Relaxed point defects in IrN2 (P21/c)

Each is one defect in a periodic cell, named by the atoms that it adds and removes. Nearby atoms may have rearranged, and its site needn't be the most stable one. Unless it was free, the lattice is the bulk crystal's, which may come from another functional.

Os in place of one Ir atom (Ir31N64Os, charge -1), loosely relaxed in r2SCAN:
96
Lattice="0 9.7972 0 -9.6739 4.8986 -0.0199 -3.0371 4.8986 9.2692" pbc="T T T"
N -3.508 2.878 0.713
N -8.348 7.776 0.718
N -3.501 7.779 0.722
N -8.344 12.679 0.721
N -6.034 4.424 0.921
N -1.201 4.416 0.932
N -6.038 9.321 0.918
Os -8.895 4.907 0.993
Ir -4.042 4.9 1.004
N -1.173 9.324 0.955
Ir -8.888 9.797 1.002
Ir -4.045 9.802 1.006
Ir -1.562 2.45 1.292
Ir -6.386 7.348 1.278
Ir -1.55 7.35 1.29
Ir -6.391 12.247 1.28
N -9.237 6.847 1.363
N -4.395 6.871 1.372
N -9.235 11.762 1.367
N -4.396 11.77 1.371
N -6.922 5.328 1.556
N -2.09 5.323 1.575
N -6.93 10.223 1.564
N -2.101 10.22 1.577
N -4.262 4.474 3.043
N -9.103 9.371 3.036
N -4.265 9.375 3.041
N -9.108 14.275 3.043
N -1.952 2.928 3.241
N -6.791 7.826 3.231
N -1.958 7.832 3.241
N -6.797 12.727 3.229
Ir -4.801 7.35 3.325
Ir -9.641 7.352 3.329
Ir -9.645 12.249 3.323
Ir -4.802 12.249 3.326
Ir -2.305 4.898 3.607
Ir -7.146 9.795 3.599
Ir -2.308 9.801 3.608
Ir -7.147 14.696 3.589
N -5.155 5.377 3.684
N -9.994 10.278 3.676
N -5.157 10.278 3.685
N -9.991 15.176 3.69
N -7.681 6.92 3.88
N -2.85 6.924 3.894
N -7.689 11.82 3.882
N -2.854 11.822 3.892
N -9.86 7.774 5.357
N -5.022 7.776 5.356
N -9.863 12.674 5.352
N -5.026 12.675 5.356
N -7.556 14.219 5.55
N -2.717 4.42 5.562
Ir -5.565 4.901 5.642
N -7.555 9.318 5.554
N -2.717 9.318 5.568
Ir -10.406 9.796 5.64
Ir -5.567 9.8 5.642
Ir -10.41 14.698 5.643
Ir -7.906 7.346 5.911
Ir -3.068 7.347 5.923
Ir -7.907 12.247 5.913
Ir -3.07 12.247 5.92
N -5.914 6.869 6.006
N -10.755 11.765 6.004
N -5.918 11.769 6.009
N -10.757 16.667 6.005
N -3.606 5.324 6.205
N -8.446 10.222 6.197
N -3.611 10.223 6.209
N -8.445 15.122 6.196
N -10.612 9.375 7.665
N -5.781 9.372 7.676
N -10.621 14.277 7.675
N -5.789 14.269 7.677
N -8.313 7.825 7.866
N -3.476 7.825 7.878
N -8.315 12.726 7.867
N -3.476 12.734 7.876
Ir -6.322 7.347 7.958
Ir -11.162 12.248 7.955
Ir -6.324 12.25 7.962
Ir -11.16 17.15 7.957
Ir -8.662 9.794 8.231
Ir -3.826 9.796 8.243
Ir -8.668 14.696 8.233
Ir -3.828 14.695 8.239
N -11.497 10.278 8.347
N -6.673 10.276 8.321
N -11.514 15.18 8.317
N -6.676 15.173 8.32
N -4.369 6.918 8.523
N -9.206 11.818 8.517
N -4.37 11.824 8.528
N -9.205 16.718 8.52

Os in place of one Ir atom (Ir63N128Os, charge +1), relaxed in r2SCAN:
192
Lattice="6.3555 9.7972 -4.6246 -6.3555 9.7972 4.6246 12.9923 0 4.6644" pbc="T T T"
N 5.155 9.335 -3.675
Os 7.131 9.782 -3.625
Ir 4.799 7.349 -3.327
Ir 4.79 12.241 -3.336
N 4.253 10.227 -3.039
N 9.103 10.239 -3.046
N 6.906 9.366 -1.569
N 11.75 9.368 -1.563
N 4.385 7.824 -1.378
N 9.219 7.822 -1.376
N 4.384 12.717 -1.384
N 9.223 12.72 -1.371
Ir 6.384 7.346 -1.281
Ir 6.389 12.245 -1.29
Ir 4.04 4.899 -1.014
Ir 4.036 9.797 -1.012
Ir 8.865 9.794 -1.013
Ir 13.708 9.795 -0.996
Ir 4.044 14.693 -1.015
N 6.042 5.372 -0.917
N 6.039 10.271 -0.913
N 10.873 10.272 -0.913
N 15.718 10.268 -0.896
N 6.043 15.17 -0.92
N 3.506 6.92 -0.727
N 8.342 6.919 -0.72
N 3.51 11.818 -0.725
N 8.343 11.817 -0.719
N 13.184 11.817 -0.709
N 3.514 16.714 -0.734
N 1.326 2.877 0.739
N 6.166 2.878 0.747
N 1.326 7.775 0.738
N 6.161 7.776 0.75
N 1.326 12.673 0.736
N 6.163 12.674 0.747
N 1.313 17.585 0.747
N 10.997 7.775 0.754
N 15.836 7.778 0.768
N 10.998 12.674 0.757
N -1.207 4.417 0.926
N 3.631 4.424 0.936
N 8.468 4.422 0.948
N -1.205 9.321 0.925
N 3.63 9.321 0.941
N 8.463 9.321 0.942
N -1.206 14.22 0.928
N 3.632 14.219 0.937
N 8.469 14.22 0.947
Ir 0.792 4.898 1.023
Ir 5.632 4.898 1.034
Ir 10.467 4.899 1.043
N 13.298 9.321 0.954
Ir 0.795 9.797 1.023
Ir 5.626 9.799 1.035
Ir 10.463 9.797 1.036
Ir 0.794 14.696 1.024
Ir 5.63 14.697 1.032
Ir 10.466 14.698 1.044
Ir 15.301 9.799 1.051
Ir 8.123 2.449 1.316
Ir 3.288 2.452 1.304
Ir -1.552 7.347 1.293
Ir 3.282 7.348 1.305
Ir 8.118 7.349 1.312
Ir 12.955 7.348 1.322
Ir -1.553 12.247 1.293
Ir 3.282 12.248 1.306
Ir 8.119 12.247 1.312
Ir 12.954 12.248 1.322
Ir 3.279 17.144 1.297
Ir 8.122 17.145 1.313
N 0.466 1.95 1.39
N 5.287 1.975 1.399
N 0.446 6.871 1.389
N 5.281 6.871 1.4
N 10.117 6.872 1.406
N 14.957 6.873 1.42
N 0.447 11.769 1.389
N 5.281 11.772 1.4
N 10.118 11.77 1.406
N 14.956 11.772 1.419
N 0.446 16.665 1.395
N 5.283 16.671 1.398
N -2.086 5.324 1.577
N 2.75 5.325 1.588
N 7.589 5.326 1.599
N 12.426 5.326 1.607
N -2.082 10.224 1.577
N 2.75 10.225 1.592
N 7.586 10.225 1.597
N 12.422 10.225 1.606
N -2.085 15.124 1.578
N 2.752 15.124 1.587
N 7.588 15.124 1.597
N 12.424 15.124 1.61
N 0.567 4.469 3.053
N 5.403 4.47 3.067
N 10.24 4.469 3.075
N 15.075 4.472 3.086
N 0.567 9.368 3.054
N 5.404 9.369 3.068
N 10.239 9.369 3.069
N 15.072 9.369 3.084
N 0.565 14.267 3.055
N 5.401 14.267 3.064
N 10.24 14.269 3.076
N 15.077 14.269 3.086
N -1.963 7.824 3.243
N -1.965 12.722 3.243
Ir 4.87 2.449 3.35
N 7.707 2.923 3.266
N 12.549 2.921 3.272
Ir 0.035 7.346 3.341
N 2.872 7.824 3.256
N 7.709 7.823 3.264
N 12.543 7.823 3.273
Ir 0.036 12.246 3.339
N 2.872 12.721 3.255
N 7.708 12.722 3.263
N 12.542 12.721 3.273
Ir 4.867 17.144 3.347
N 7.705 17.62 3.263
N 12.542 17.624 3.272
Ir 9.711 2.447 3.364
Ir 4.87 7.346 3.352
Ir 9.707 7.346 3.357
Ir 14.542 7.348 3.37
Ir 4.871 12.246 3.352
Ir 9.708 12.246 3.358
Ir 14.543 12.246 3.369
Ir 9.705 17.144 3.361
Ir 2.524 4.896 3.62
Ir 7.36 4.897 3.631
Ir 12.197 4.895 3.639
Ir -2.311 9.797 3.609
Ir 2.525 9.797 3.623
Ir 7.364 9.796 3.628
Ir 12.194 9.796 3.639
Ir 2.523 14.694 3.621
Ir 7.359 14.695 3.63
Ir 12.199 14.696 3.641
N 4.521 5.374 3.717
N 9.359 5.373 3.726
N 14.196 5.375 3.735
N -0.309 10.272 3.707
N 4.526 10.272 3.72
N 9.361 10.273 3.722
N 14.195 10.273 3.736
N 4.522 15.171 3.715
N 9.361 15.171 3.728
N 14.198 15.174 3.737
N 11.674 2.012 3.923
N 1.991 6.919 3.906
N 6.827 6.92 3.916
N 11.664 6.919 3.925
N -2.842 11.818 3.896
N 1.992 11.818 3.908
N 6.83 11.818 3.915
N 11.665 11.817 3.925
N 6.824 16.717 3.914
N 11.665 16.721 3.927
N 9.476 2.882 5.396
N -0.195 7.777 5.371
N 4.647 7.776 5.384
N 9.483 7.775 5.39
N 4.647 12.675 5.385
N 9.483 12.674 5.391
N 6.949 4.423 5.582
N -2.735 9.33 5.558
N 2.114 9.322 5.573
N 6.953 9.322 5.581
N 6.949 14.22 5.581
Ir 8.949 4.9 5.678
Ir -0.719 9.799 5.656
Ir 4.119 9.798 5.674
Ir 8.951 9.797 5.676
Ir 8.951 14.696 5.678
Ir 6.607 12.246 5.947
N 3.765 6.873 6.036
N 8.604 6.874 6.045
Ir 6.602 7.35 5.951
N 3.769 11.771 6.038
N 8.605 11.769 6.045
N 1.239 10.226 6.225
N 6.081 10.228 6.233
N 3.88 9.361 7.704
N 8.731 9.367 7.697
Ir 8.199 7.35 7.997
Ir 8.193 12.246 7.993
Ir 5.843 9.799 8.266
N 7.865 10.271 8.384

Os in place of one Ir atom (Ir63N128Os, atomic moments summing to 1 μB), relaxed in r2SCAN:
192
Lattice="6.3555 9.7972 -4.6246 -6.3555 9.7972 4.6246 12.9923 0 4.6644" pbc="T T T"
N 5.158 9.324 -3.676
Os 7.121 9.789 -3.632
Ir 4.798 7.346 -3.327
Ir 4.796 12.24 -3.334
N 4.252 10.221 -3.04
N 9.099 10.226 -3.047
N 6.913 9.373 -1.572
N 11.756 9.371 -1.561
N 4.389 7.825 -1.377
N 9.225 7.824 -1.373
N 4.389 12.72 -1.381
N 9.228 12.723 -1.37
Ir 6.384 7.346 -1.28
Ir 6.388 12.245 -1.286
Ir 4.043 4.898 -1.013
Ir 4.041 9.797 -1.011
Ir 8.872 9.795 -1.011
Ir 13.712 9.795 -0.994
Ir 4.045 14.693 -1.015
N 6.039 5.374 -0.916
N 6.038 10.272 -0.914
N 10.871 10.273 -0.913
N 15.713 10.271 -0.896
N 6.041 15.171 -0.92
N 3.506 6.922 -0.726
N 8.344 6.922 -0.72
N 3.509 11.821 -0.726
N 8.343 11.82 -0.72
N 13.183 11.82 -0.708
N 3.513 16.717 -0.735
N 1.333 2.877 0.74
N 6.168 2.875 0.75
N 1.329 7.774 0.739
N 1.329 12.672 0.739
N 6.164 12.672 0.748
N 6.163 7.775 0.751
N 11 7.773 0.756
N 15.837 7.775 0.769
N 11.001 12.672 0.758
N 1.316 17.587 0.754
N -1.202 4.417 0.927
N 3.636 4.423 0.939
N 8.472 4.422 0.95
N -1.202 9.32 0.927
N 3.634 9.32 0.942
N 8.468 9.321 0.944
N -1.203 14.218 0.93
N 3.634 14.219 0.939
N 8.471 14.219 0.948
Ir 0.794 4.898 1.024
Ir 5.631 4.899 1.036
Ir 10.467 4.899 1.044
N 13.304 9.32 0.957
Ir 0.793 9.798 1.024
Ir 5.626 9.799 1.037
Ir 10.463 9.798 1.038
Ir 0.793 14.697 1.025
Ir 5.629 14.696 1.033
Ir 10.467 14.697 1.045
Ir 15.301 9.799 1.053
Ir 8.124 2.45 1.317
Ir 3.289 2.452 1.304
Ir -1.55 7.348 1.292
Ir 3.286 7.349 1.306
Ir 8.121 7.349 1.313
Ir 12.957 7.348 1.323
Ir -1.55 12.247 1.294
Ir 3.284 12.248 1.306
Ir 8.121 12.247 1.312
Ir 12.958 12.248 1.323
Ir 3.283 17.146 1.297
Ir 8.123 17.146 1.314
N 0.465 1.957 1.395
N 5.283 1.972 1.399
N 0.446 6.871 1.389
N 5.281 6.871 1.402
N 10.117 6.871 1.407
N 14.953 6.871 1.419
N 0.445 11.769 1.39
N 5.28 11.77 1.4
N 10.116 11.769 1.407
N 14.954 11.77 1.421
N 0.441 16.666 1.397
N 5.281 16.669 1.397
N -2.085 5.321 1.577
N 2.75 5.324 1.588
N 7.588 5.324 1.599
N 12.424 5.324 1.607
N -2.085 10.222 1.576
N 2.749 10.223 1.591
N 7.586 10.224 1.596
N 12.42 10.222 1.606
N -2.088 15.119 1.579
N 2.75 15.122 1.587
N 7.586 15.122 1.597
N 12.424 15.122 1.609
N 0.569 4.472 3.056
N 5.406 4.473 3.069
N 10.243 4.471 3.077
N 15.081 4.475 3.086
N 0.571 9.372 3.057
N 5.406 9.371 3.07
N 10.242 9.371 3.072
N 15.077 9.372 3.087
N 0.568 14.271 3.058
N 5.404 14.27 3.066
N 10.242 14.27 3.078
N 15.079 14.271 3.089
N -1.959 7.825 3.244
N -1.961 12.724 3.245
N 7.711 2.925 3.268
N 12.553 2.924 3.273
Ir 0.035 7.346 3.341
N 2.875 7.825 3.257
N 7.712 7.825 3.265
N 12.547 7.825 3.274
Ir 0.035 12.246 3.341
N 2.875 12.723 3.258
N 7.711 12.724 3.264
N 12.546 12.723 3.276
Ir 4.866 17.145 3.347
N 7.709 17.622 3.265
N 12.545 17.621 3.273
Ir 4.869 2.448 3.351
Ir 9.71 2.447 3.364
Ir 4.87 7.347 3.353
Ir 9.708 7.346 3.359
Ir 14.542 7.347 3.37
Ir 4.87 12.246 3.353
Ir 9.707 12.246 3.359
Ir 14.543 12.246 3.371
Ir 9.705 17.144 3.362
Ir 2.526 4.897 3.621
Ir 7.363 4.898 3.632
Ir 12.2 4.896 3.64
Ir -2.308 9.796 3.609
Ir 2.527 9.797 3.624
Ir 7.365 9.796 3.628
Ir 12.198 9.796 3.639
Ir 2.525 14.695 3.622
Ir 7.361 14.695 3.629
Ir 12.2 14.696 3.642
N 4.521 5.375 3.717
N 9.359 5.374 3.726
N 14.196 5.376 3.736
N -0.313 10.274 3.707
N 4.523 10.274 3.72
N 9.358 10.274 3.722
N 14.193 10.274 3.736
N 4.52 15.173 3.715
N 9.358 15.172 3.727
N 14.196 15.175 3.738
N 11.671 2.017 3.923
N 1.991 6.922 3.907
N 6.828 6.922 3.917
N 11.664 6.921 3.925
N -2.844 11.821 3.896
N 1.991 11.821 3.909
N 6.829 11.82 3.915
N 11.664 11.82 3.926
N 6.824 16.719 3.914
N 11.664 16.721 3.927
N 9.481 2.878 5.4
N -0.191 7.774 5.372
N 4.648 7.774 5.386
N 9.484 7.773 5.394
N 4.648 12.672 5.386
N 9.485 12.672 5.392
N 6.952 4.422 5.584
N -2.725 9.326 5.559
N 2.118 9.321 5.576
N 6.956 9.321 5.583
N 6.953 14.219 5.582
Ir 8.949 4.899 5.68
Ir -0.722 9.799 5.657
Ir 4.115 9.799 5.674
Ir 8.949 9.797 5.677
Ir 8.948 14.696 5.678
Ir 6.607 12.247 5.947
N 3.763 6.871 6.036
N 8.602 6.871 6.045
Ir 6.604 7.35 5.951
N 3.765 11.77 6.037
N 8.602 11.768 6.044
N 1.234 10.223 6.225
N 6.076 10.224 6.233
N 3.884 9.368 7.706
N 8.737 9.372 7.699
Ir 8.199 7.35 7.997
Ir 8.192 12.247 7.994
Ir 5.848 9.798 8.268
N 7.857 10.276 8.375
